Relaxed surfaces of Pd5Zn2 (I4/mmm)

Miller indices refer to the conventional cell with roughly a = 2.8 Å, c = 24.4 Å. A slab's termination, or an adsorbate's site, needn't be the most stable one. Unless it was free, the lattice is the bulk crystal's, which may come from another functional.

A (107) slab (25 Pd and 10 Zn atoms), relaxed in LDA:
35
Lattice="2.8054 0 0 -1.4027 15.5989 0 0 0 23.1965" pbc="T T F"
Zn 1.403 5.893 7.123
Pd 1.403 1.36 7.191
Pd 0 3.739 7.239
Zn 1.403 14.829 7.164
Pd 0 8.011 7.253
Pd 1.403 10.331 7.371
Pd 0 12.69 7.395
Zn 1.403 4.044 9.311
Pd 0 6.178 9.277
Pd 0 15.133 9.306
Pd 0 1.908 9.44
Pd 1.403 8.536 9.514
Zn 1.403 13.012 9.467
Pd 0 10.888 9.618
Pd 0 4.424 11.409
Zn 1.403 2.286 11.511
Pd 0 0.146 11.629
Pd 1.403 6.769 11.598
Pd 0 13.392 11.567
Zn 1.403 11.253 11.686
Pd 0 9.115 11.787
Pd 0 2.65 13.578
Zn 1.403 0.527 13.73
Pd 1.403 5.002 13.683
Pd 0 11.63 13.756
Pd 0 7.361 13.919
Zn 1.403 9.495 13.885
Pd 1.403 14.004 13.891
Pd 0 0.848 15.802
Pd 1.403 3.208 15.826
Pd 0 5.528 15.944
Pd 0 9.8 15.957
Pd 1.403 12.178 16.005
Zn 0 14.308 16.032
Zn 1.403 7.646 16.073

A (105) slab (25 Pd and 10 Zn atoms), relaxed in LDA:
35
Lattice="2.8054 0 0 -1.4027 14.0037 0 0 0 26.1652" pbc="T T F"
Pd 1.403 0.763 7.228
Zn 1.403 12.714 7.483
Pd 0 10.67 7.999
Pd 1.403 8.381 8.363
Pd 0 6.102 8.59
Zn 1.403 4.012 8.742
Pd 0 1.952 9.202
Pd 0 13.508 9.555
Zn 1.403 11.399 9.974
Pd 0 9.322 10.491
Pd 1.403 6.978 10.753
Pd 0 4.613 10.865
Zn 1.403 2.534 11.244
Pd 0 0.453 11.695
Pd 0 12.105 11.991
Zn 1.403 10.019 12.472
Pd 0 7.923 12.907
Pd 1.403 5.573 13.083
Pd 0 3.223 13.258
Zn 1.403 1.128 13.693
Pd 1.403 13.046 14.175
Pd 0 10.694 14.47
Zn 1.403 8.613 14.921
Pd 0 6.534 15.3
Pd 1.403 4.169 15.412
Pd 0 1.824 15.674
Zn 0 13.752 16.192
Pd 1.403 11.643 16.611
Pd 0 9.194 16.963
Zn 1.403 7.135 17.423
Pd 0 5.044 17.575
Pd 1.403 2.766 17.802
Pd 0 0.477 18.166
Zn 0 12.436 18.683
Pd 1.403 10.384 18.938

A (001) slab (5 Pd and 2 Zn atoms), relaxed in LDA:
7
Lattice="2.8054 0 0 0 2.8054 0 0 0 24.4874" pbc="T T F"
Pd 0 0 7.161
Zn 1.403 1.403 8.736
Pd 0 0 10.362
Pd 1.403 1.403 12.244
Pd 0 0 14.125
Zn 1.403 1.403 15.751
Pd 0 0 17.326

A (110) slab (30 Pd and 12 Zn atoms), relaxed in LDA:
42
Lattice="3.9675 0 0 -1.9837 12.1208 0 0 0 24.1986" pbc="T T F"
Zn 0 3.473 7.029
Zn 1.984 8.647 7.029
Pd 1.983 1.894 7.24
Pd 1.984 5.068 7.163
Pd 0 7.052 7.163
Pd 0.001 10.227 7.24
Pd 0 0 7.277
Pd -0.001 1.92 9.135
Zn 1.984 3.514 9.124
Pd 0 5.103 9.078
Pd 1.983 7.018 9.078
Zn 0 8.607 9.124
Pd 1.984 10.201 9.135
Pd 1.984 0 9.182
Pd 0 0 11.122
Pd 1.983 1.916 11.123
Zn 0 3.527 11.105
Pd 1.984 5.119 11.093
Pd 0 7.001 11.093
Zn 1.984 8.594 11.105
Pd 0.001 10.205 11.123
Pd 1.984 0 13.077
Pd -0.001 1.916 13.076
Zn 1.984 3.527 13.094
Pd 0 5.119 13.105
Pd 1.983 7.001 13.105
Zn 0 8.594 13.094
Pd 1.985 10.205 13.076
Pd 0 0 15.017
Pd 1.983 1.92 15.064
Zn 0 3.514 15.074
Pd 1.984 5.103 15.12
Pd 0 7.018 15.12
Zn 1.984 8.607 15.074
Pd 0.001 10.201 15.064
Pd 1.984 0 16.921
Pd -0.001 1.894 16.959
Pd 0 5.068 17.035
Pd 1.984 7.052 17.035
Pd 1.985 10.227 16.959
Zn 1.984 3.473 17.17
Zn 0 8.647 17.17
